Relaxed structures: P3121 GeO2(10-10) on P-3m1 MgAl2C2(0001)

2 cells of GeO2(10-10) on 6 of MgAl2C2(0001), with [0001] along [1-100]; the film is strained by +3.2% and +2.5% in the plane and −1.7% along its normal. The learned potential PET-MAD placed the film on the substrate, for up to three pairs of terminations. DFT then relaxed up to 6 Å on each side of the interface, with the rest of the substrate held and the rest of the film rigid, and the same atoms of each slab alone.

The interface (48 Al, 48 C, 30 Ge, 24 Mg and 60 O atoms), relaxed in r2SCAN+rVV10:
210
Lattice="0 5.8304 0 -10.0986 0 0 0 0 56" pbc="T T F"
Al -8.416 0.975 6.709
Al -5.05 0.975 6.709
Al -1.684 0.975 6.709
Al -6.733 3.891 6.709
Al -3.367 3.891 6.709
Al -0.001 3.891 6.709
C -6.733 1.946 7.14
C -3.367 1.946 7.14
C 0 1.946 7.14
C -8.416 4.861 7.14
C -5.05 4.861 7.14
C -1.683 4.861 7.14
Mg -6.731 0.004 8.726
Mg -3.365 0.004 8.726
Mg 0.001 0.004 8.726
Mg -8.415 2.919 8.726
Mg -5.048 2.919 8.726
Mg -1.682 2.919 8.726
C -8.415 0.973 10.282
C -5.049 0.973 10.282
C -1.682 0.973 10.282
C -6.732 3.888 10.282
C -3.365 3.888 10.282
C 0.001 3.888 10.282
Al -6.733 1.945 10.743
Al -3.367 1.945 10.743
Al -0.001 1.945 10.743
Al -8.416 4.86 10.743
Al -5.05 4.86 10.743
Al -1.684 4.86 10.743
Al -8.415 0.972 12.474
Al -5.049 0.972 12.474
Al -1.683 0.972 12.474
Al -6.732 3.887 12.474
Al -3.366 3.887 12.474
Al 0 3.887 12.474
C -6.732 1.944 12.939
C -3.366 1.944 12.939
C 0 1.944 12.939
C -8.415 4.859 12.939
C -5.049 4.859 12.939
C -1.683 4.859 12.939
Mg -6.732 0 14.492
Mg -3.366 0 14.492
Mg 0 0 14.492
Mg -8.415 2.915 14.492
Mg -5.049 2.915 14.492
Mg -1.683 2.915 14.492
C -8.415 0.972 16.046
C -5.049 0.972 16.046
C -1.683 0.972 16.046
C -6.732 3.887 16.046
C -3.366 3.887 16.046
C 0 3.887 16.046
Al -6.732 1.944 16.511
Al -3.366 1.944 16.511
Al 0 1.944 16.511
Al -8.415 4.859 16.511
Al -5.049 4.859 16.511
Al -1.683 4.859 16.511
Al -8.415 0.972 18.235
Al -5.049 0.972 18.235
Al -1.683 0.972 18.235
Al -6.732 3.887 18.235
Al -3.366 3.887 18.235
Al 0 3.887 18.235
C -6.732 1.944 18.699
C -3.366 1.944 18.699
C 0 1.944 18.699
C -8.415 4.859 18.699
C -5.049 4.859 18.699
C -1.683 4.859 18.699
Mg -6.732 0 20.253
Mg -3.366 0 20.253
Mg 0 0 20.253
Mg -8.415 2.915 20.253
Mg -5.049 2.915 20.253
Mg -1.683 2.915 20.253
C -8.415 0.972 21.806
C -5.049 0.972 21.806
C -1.683 0.972 21.806
C -6.732 3.887 21.806
C -3.366 3.887 21.806
C 0 3.887 21.806
Al -6.732 1.944 22.271
Al -3.366 1.944 22.271
Al 0 1.944 22.271
Al -8.415 4.859 22.271
Al -5.049 4.859 22.271
Al -1.683 4.859 22.271
Al -8.433 0.969 24.013
Al -1.689 0.992 23.992
Al -6.724 3.85 23.979
Al -3.362 3.895 24.008
Al -0.006 3.885 24.003
Al -5.033 0.996 24.05
C -10.092 1.941 24.445
C -8.401 4.856 24.445
C -1.683 4.874 24.43
C -6.745 1.914 24.53
C -3.367 1.958 24.466
C -5.063 4.87 24.467
Mg -6.74 5.654 25.909
Mg -8.41 3.047 26.002
Mg -0.193 5.788 26.031
Mg -1.691 2.928 26.061
Mg -5.001 3.221 26.13
Mg -3.188 5.789 26.105
C -10.077 3.917 27.413
C -1.674 1.028 27.463
C -6.741 3.936 27.48
C -3.403 4.015 27.552
Al -8.446 4.776 28.073
Al -3.181 2.145 28.243
Al -0.136 2.069 28.153
Al -1.66 4.935 28.201
C -8.447 0.955 28.302
Al -5.091 4.832 28.45
Al -6.709 2.152 28.49
C -4.935 1.108 28.67
O -1.372 4.781 29.943
O -2.785 2.25 30.107
O -5.669 4.568 30.133
Ge -8.694 1.198 30.173
O -0.108 2.251 30.186
O -7.341 2.43 30.322
Ge -4.285 1.154 30.485
Ge -1.495 3.291 30.771
Ge -6.124 3.387 31.266
O -3.664 5.63 31.42
O -8.797 5.819 31.439
O -4.942 2.218 31.75
O -1.732 3.764 32.455
O -6.852 4.04 32.699
Ge -2.672 5.25 32.781
Ge -7.903 5.424 32.894
O -1.769 0.876 33.158
O -7.028 1.054 33.237
O -3.768 4.799 34.08
O -8.977 4.857 34.143
O -9.708 2.084 34.438
O -4.638 2.037 34.526
Ge -6.275 1.511 34.745
Ge -1.236 1.496 34.71
Ge -8.806 3.412 35.139
Ge -3.756 3.412 35.139
O -7.179 2.838 35.417
O -2.13 2.838 35.417
O -6.356 0.05 35.705
O -1.306 0.05 35.705
O -9.444 3.935 36.682
O -4.395 3.935 36.682
Ge -5.34 5.372 37.029
Ge -0.291 5.372 37.029
O -9.437 0.973 37.372
O -4.388 0.973 37.372
O -6.357 4.865 38.353
O -1.307 4.865 38.353
O -7.179 2.076 38.637
O -2.13 2.076 38.637
Ge -8.805 1.502 38.916
Ge -3.755 1.502 38.916
Ge -6.281 3.412 39.333
Ge -1.232 3.412 39.333
O -9.704 2.838 39.611
O -4.655 2.838 39.611
O -8.88 0.05 39.898
O -3.831 0.05 39.898
O -6.919 3.935 40.876
O -1.87 3.935 40.876
Ge -7.865 5.372 41.222
Ge -2.815 5.372 41.222
O -6.912 0.973 41.566
O -1.863 0.973 41.566
O -8.881 4.865 42.547
O -3.832 4.865 42.547
O -9.703 2.076 42.83
O -4.654 2.076 42.83
Ge -6.28 1.502 43.11
Ge -1.231 1.502 43.11
Ge -8.805 3.412 43.527
Ge -3.756 3.412 43.527
O -7.179 2.838 43.805
O -2.13 2.838 43.805
O -6.356 0.05 44.092
O -1.306 0.05 44.092
O -9.451 3.944 45.059
O -4.402 3.944 45.059
Ge -5.27 5.42 45.385
Ge -0.22 5.42 45.385
O -9.264 0.99 45.568
O -4.215 0.99 45.568
O -6.112 5.048 46.848
O -1.063 5.048 46.848
O -7.002 2.153 46.917
O -1.953 2.153 46.917
Ge -8.598 1.466 47.1
Ge -3.549 1.466 47.1
O -9.475 2.707 47.955
O -4.426 2.707 47.955
O -8.486 5.828 48.086
O -3.437 5.828 48.086
Ge -6.087 2.47 48.398
Ge -1.038 2.47 48.398
Ge -6.818 5.385 48.407
Ge -1.769 5.385 48.407
O -6.165 0.939 49.285
O -1.116 0.939 49.285
O -6.653 3.876 49.276
O -1.604 3.876 49.276

The strained slab of P3121 GeO2(10-10) alone (30 Ge and 60 O atoms), relaxed in r2SCAN+rVV10:
90
Lattice="0 5.8304 0 -10.0986 0 0 0 0 33.6" pbc="T T F"
O -5.111 4.309 6.907
O -0.109 4.335 6.909
O -6.528 1.812 7.967
O -1.478 1.813 7.969
Ge -5.698 3.365 8.089
Ge -0.658 3.371 8.091
O -8.664 0.019 8.792
O -3.613 0.017 8.794
Ge -7.786 1.493 9.115
Ge -2.736 1.491 9.117
O -8.954 2.903 9.142
O -3.905 2.899 9.15
O -6.495 3.984 9.622
O -1.447 3.98 9.633
Ge -8.17 4.466 9.735
Ge -3.122 4.465 9.739
O -7.058 1.029 10.638
O -2.008 1.025 10.639
O -8.812 4.669 11.352
O -3.767 4.671 11.354
O -9.747 2.022 11.925
O -4.697 2.022 11.926
Ge -6.344 1.496 12.146
Ge -1.294 1.496 12.145
Ge -8.86 3.401 12.548
Ge -3.811 3.401 12.548
O -7.234 2.827 12.827
O -2.185 2.827 12.827
O -6.411 0.038 13.114
O -1.361 0.038 13.114
O -9.499 3.924 14.091
O -4.449 3.924 14.091
Ge -5.395 5.36 14.438
Ge -0.346 5.36 14.438
O -9.492 0.962 14.781
O -4.442 0.962 14.781
O -6.411 4.854 15.762
O -1.362 4.854 15.762
O -7.234 2.064 16.046
O -2.184 2.064 16.046
Ge -8.859 1.491 16.325
Ge -3.81 1.491 16.325
Ge -6.336 3.401 16.742
Ge -1.286 3.401 16.742
O -9.759 2.827 17.02
O -4.709 2.827 17.02
O -8.935 0.038 17.308
O -3.886 0.038 17.308
O -6.974 3.924 18.285
O -1.925 3.924 18.285
Ge -7.92 5.36 18.631
Ge -2.87 5.36 18.631
O -6.967 0.962 18.975
O -1.918 0.962 18.975
O -8.936 4.854 19.956
O -3.887 4.854 19.956
O -9.758 2.064 20.239
O -4.709 2.064 20.239
Ge -6.335 1.491 20.519
Ge -1.285 1.491 20.519
Ge -8.86 3.401 20.936
Ge -3.811 3.401 20.936
O -7.234 2.827 21.214
O -2.185 2.827 21.214
O -6.411 0.038 21.501
O -1.361 0.038 21.501
O -9.506 3.933 22.468
O -4.456 3.933 22.468
Ge -5.324 5.409 22.794
Ge -0.275 5.409 22.794
O -9.319 0.979 22.977
O -4.269 0.979 22.977
O -7.057 2.142 24.327
O -2.008 2.142 24.327
O -6.167 5.037 24.257
O -1.118 5.037 24.257
Ge -8.653 1.454 24.509
Ge -3.603 1.454 24.509
O -9.53 2.696 25.364
O -4.481 2.696 25.364
O -8.541 5.816 25.495
O -3.491 5.816 25.495
Ge -6.142 2.458 25.807
Ge -1.093 2.458 25.807
Ge -6.873 5.374 25.817
Ge -1.824 5.374 25.817
O -6.22 0.928 26.694
O -1.171 0.928 26.694
O -6.708 3.864 26.685
O -1.659 3.864 26.685

The interface (48 Al, 48 C, 30 Ge, 24 Mg and 60 O atoms), relaxed in r2SCAN+rVV10:
210
Lattice="0 5.8304 0 -10.0986 0 0 0 0 57.6" pbc="T T F"
Al -8.416 0.975 7.298
Al -5.05 0.975 7.298
Al -1.684 0.975 7.298
Al -6.733 3.891 7.298
Al -3.367 3.891 7.298
Al -0.001 3.891 7.298
C -6.733 1.946 7.729
C -3.367 1.946 7.729
C 0 1.946 7.729
C -8.416 4.861 7.729
C -5.05 4.861 7.729
C -1.683 4.861 7.729
Mg -6.731 0.004 9.315
Mg -3.365 0.004 9.315
Mg 0.001 0.004 9.315
Mg -8.415 2.919 9.315
Mg -5.048 2.919 9.315
Mg -1.682 2.919 9.315
C -8.415 0.973 10.871
C -5.049 0.973 10.871
C -1.682 0.973 10.871
C -6.732 3.888 10.871
C -3.365 3.888 10.871
C 0.001 3.888 10.871
Al -6.733 1.945 11.332
Al -3.367 1.945 11.332
Al -0.001 1.945 11.332
Al -8.416 4.86 11.332
Al -5.05 4.86 11.332
Al -1.684 4.86 11.332
Al -8.415 0.972 13.064
Al -5.049 0.972 13.064
Al -1.683 0.972 13.064
Al -6.732 3.887 13.064
Al -3.366 3.887 13.064
Al 0 3.887 13.064
C -6.732 1.944 13.528
C -3.366 1.944 13.528
C 0 1.944 13.528
C -8.415 4.859 13.528
C -5.049 4.859 13.528
C -1.683 4.859 13.528
Mg -6.732 0 15.082
Mg -3.366 0 15.082
Mg 0 0 15.082
Mg -8.415 2.915 15.082
Mg -5.049 2.915 15.082
Mg -1.683 2.915 15.082
C -8.415 0.972 16.635
C -5.049 0.972 16.635
C -1.683 0.972 16.635
C -6.732 3.887 16.635
C -3.366 3.887 16.635
C 0 3.887 16.635
Al -6.732 1.944 17.099
Al -3.366 1.944 17.099
Al 0 1.944 17.099
Al -8.415 4.859 17.099
Al -5.049 4.859 17.099
Al -1.683 4.859 17.099
Al -8.415 0.972 18.824
Al -5.049 0.972 18.824
Al -1.683 0.972 18.824
Al -6.732 3.887 18.824
Al -3.366 3.887 18.824
Al 0 3.887 18.824
C -6.732 1.944 19.288
C -3.366 1.944 19.288
C 0 1.944 19.288
C -8.415 4.859 19.288
C -5.049 4.859 19.288
C -1.683 4.859 19.288
Mg -6.732 0 20.842
Mg -3.366 0 20.842
Mg 0 0 20.842
Mg -8.415 2.915 20.842
Mg -5.049 2.915 20.842
Mg -1.683 2.915 20.842
C -8.415 0.972 22.395
C -5.049 0.972 22.395
C -1.683 0.972 22.395
C -6.732 3.887 22.395
C -3.366 3.887 22.395
C 0 3.887 22.395
Al -6.732 1.944 22.86
Al -3.366 1.944 22.86
Al 0 1.944 22.86
Al -8.415 4.859 22.86
Al -5.049 4.859 22.86
Al -1.683 4.859 22.86
Al -8.423 0.977 24.611
Al -5.04 0.964 24.574
Al -1.68 0.97 24.604
Al -6.738 3.89 24.568
Al -3.366 3.89 24.589
Al -0.009 3.895 24.607
C -6.737 1.94 25.027
C -3.359 1.943 25.041
C -5.051 4.854 24.999
C -0.003 1.943 25.116
C -8.419 4.87 25.051
C -1.687 4.866 25.075
Mg -5.117 2.906 26.524
Mg -1.711 2.934 26.629
Mg -8.409 3.059 26.605
Mg -6.644 5.801 26.577
Mg -3.388 5.816 26.641
Mg -0.021 5.765 26.71
C -6.712 3.898 27.947
C -5.117 0.937 27.998
C -10.052 3.94 28.102
C -3.396 3.875 28.108
C -1.808 0.955 28.358
Al -5.07 4.851 28.535
Al -3.624 2.001 28.616
C -8.469 0.965 28.685
Al -6.582 2.08 28.731
Al -1.702 4.696 28.747
Al -8.31 4.725 28.774
Al -0.023 2.138 28.853
Ge -1.883 1.07 30.28
Ge -7.951 0.93 30.536
O -6.619 2.072 30.556
O -0.684 2.271 30.583
O -1.738 5.103 30.629
O -7.448 4.977 30.671
O -3.516 1.665 30.822
O -4.855 4.021 31.699
O -8.906 1.113 31.995
Ge -6.527 4.408 32.091
O -9.672 4.061 32.166
Ge -1.254 4.463 32.223
Ge -3.901 2.66 32.271
Ge -8.885 2.643 32.822
O -2.345 3.262 32.834
O -6.53 0.08 33.008
O -1.46 0.174 33.067
O -7.251 3.188 33.104
O -4.506 1.902 33.719
Ge -5.551 0.623 34.335
O -9.64 2.154 34.304
Ge -0.457 0.664 34.422
O -4.593 5.039 34.741
O -9.619 5.057 34.745
O -6.543 1.15 35.712
O -1.494 1.15 35.712
O -7.365 3.94 35.996
O -2.316 3.94 35.996
Ge -8.991 4.513 36.275
Ge -3.942 4.513 36.275
Ge -6.468 2.604 36.692
Ge -1.418 2.604 36.692
O -9.891 3.178 36.97
O -4.841 3.178 36.97
O -9.067 0.136 37.257
O -4.018 0.136 37.257
O -7.106 2.081 38.234
O -2.057 2.081 38.234
Ge -8.051 0.644 38.581
Ge -3.002 0.644 38.581
O -7.099 5.042 38.924
O -2.05 5.042 38.924
O -9.068 1.15 39.905
O -4.019 1.15 39.905
O -9.89 3.94 40.189
O -4.841 3.94 40.189
Ge -6.467 4.513 40.469
Ge -1.417 4.513 40.469
Ge -8.992 2.604 40.885
Ge -3.943 2.604 40.885
O -7.366 3.178 41.164
O -2.317 3.178 41.164
O -6.542 0.136 41.451
O -1.493 0.136 41.451
O -9.631 2.081 42.428
O -4.581 2.081 42.428
Ge -5.527 0.644 42.775
Ge -0.477 0.644 42.775
O -9.623 5.042 43.118
O -4.574 5.042 43.118
O -6.543 1.15 44.099
O -1.494 1.15 44.099
O -7.365 3.94 44.383
O -2.316 3.94 44.383
Ge -8.991 4.513 44.662
Ge -3.942 4.513 44.662
Ge -6.48 2.608 45.065
Ge -1.43 2.608 45.065
O -9.894 3.157 45.307
O -4.844 3.157 45.307
O -8.943 5.779 45.864
O -3.893 5.779 45.864
O -7.217 2.153 46.568
O -2.168 2.153 46.568
Ge -8.292 5.587 47.473
Ge -3.242 5.587 47.473
O -6.616 5.111 47.599
O -1.566 5.111 47.599
Ge -7.923 2.6 48.105
Ge -2.874 2.6 48.105
O -9.077 4.024 48.095
O -4.028 4.024 48.095
O -8.79 1.122 48.441
O -3.74 1.122 48.441
Ge -5.828 4.474 49.119
Ge -0.778 4.474 49.119
O -6.65 2.918 49.242
O -1.6 2.918 49.242
O -5.311 5.416 50.341
O -0.262 5.416 50.341

The strained slab of P3121 GeO2(10-10) alone (30 Ge and 60 O atoms), relaxed in r2SCAN+rVV10:
90
Lattice="0 5.8304 0 -10.0986 0 0 0 0 33.6" pbc="T T F"
O -6.389 2.074 6.899
O -1.34 2.074 6.899
O -6.869 5.006 6.904
O -1.82 5.006 6.904
Ge -7.038 0.686 7.773
Ge -1.989 0.685 7.773
Ge -6.305 3.602 7.789
Ge -1.256 3.602 7.789
O -8.704 1.127 8.108
O -3.655 1.127 8.109
O -9.692 3.835 8.228
O -4.642 3.835 8.229
Ge -8.813 2.599 9.089
Ge -3.764 2.599 9.09
O -6.327 0.339 9.329
O -1.277 0.339 9.329
O -7.216 3.285 9.274
O -2.166 3.285 9.274
O -9.485 2.122 10.618
O -4.436 2.123 10.619
Ge -5.486 0.716 10.792
Ge -0.437 0.716 10.792
O -9.662 5.071 11.111
O -4.613 5.071 11.111
O -6.577 1.172 12.083
O -1.528 1.172 12.083
O -7.399 3.962 12.367
O -2.35 3.962 12.367
Ge -9.025 4.535 12.646
Ge -3.976 4.535 12.646
Ge -6.501 2.626 13.063
Ge -1.452 2.626 13.063
O -9.925 3.2 13.341
O -4.875 3.2 13.341
O -9.101 0.158 13.629
O -4.052 0.158 13.629
O -7.14 2.103 14.605
O -2.091 2.103 14.605
Ge -8.085 0.666 14.952
Ge -3.036 0.666 14.952
O -7.133 5.064 15.296
O -2.083 5.064 15.296
O -9.102 1.172 16.276
O -4.052 1.172 16.276
O -9.924 3.962 16.561
O -4.875 3.962 16.561
Ge -6.501 4.535 16.84
Ge -1.451 4.535 16.84
Ge -9.026 2.626 17.257
Ge -3.977 2.626 17.257
O -7.4 3.2 17.535
O -2.35 3.2 17.535
O -6.576 0.158 17.822
O -1.527 0.158 17.822
O -9.665 2.103 18.799
O -4.615 2.103 18.799
Ge -5.561 0.666 19.146
Ge -0.511 0.666 19.146
O -9.657 5.064 19.489
O -4.608 5.064 19.489
O -6.577 1.172 20.47
O -1.528 1.172 20.47
O -7.399 3.962 20.754
O -2.35 3.962 20.754
Ge -9.025 4.535 21.034
Ge -3.976 4.535 21.034
Ge -6.514 2.63 21.436
Ge -1.464 2.63 21.436
O -9.928 3.179 21.678
O -4.878 3.179 21.678
O -8.976 5.801 22.235
O -3.927 5.801 22.235
O -7.251 2.175 22.94
O -2.202 2.175 22.94
Ge -8.325 5.609 23.844
Ge -3.276 5.609 23.844
O -6.65 5.133 23.97
O -1.6 5.133 23.97
Ge -7.957 2.623 24.476
Ge -2.908 2.623 24.476
O -9.111 4.045 24.466
O -4.062 4.045 24.466
O -8.824 1.144 24.813
O -3.774 1.144 24.813
Ge -5.862 4.497 25.49
Ge -0.812 4.497 25.49
O -6.684 2.94 25.614
O -1.634 2.94 25.614
O -5.345 5.438 26.712
O -0.296 5.438 26.712
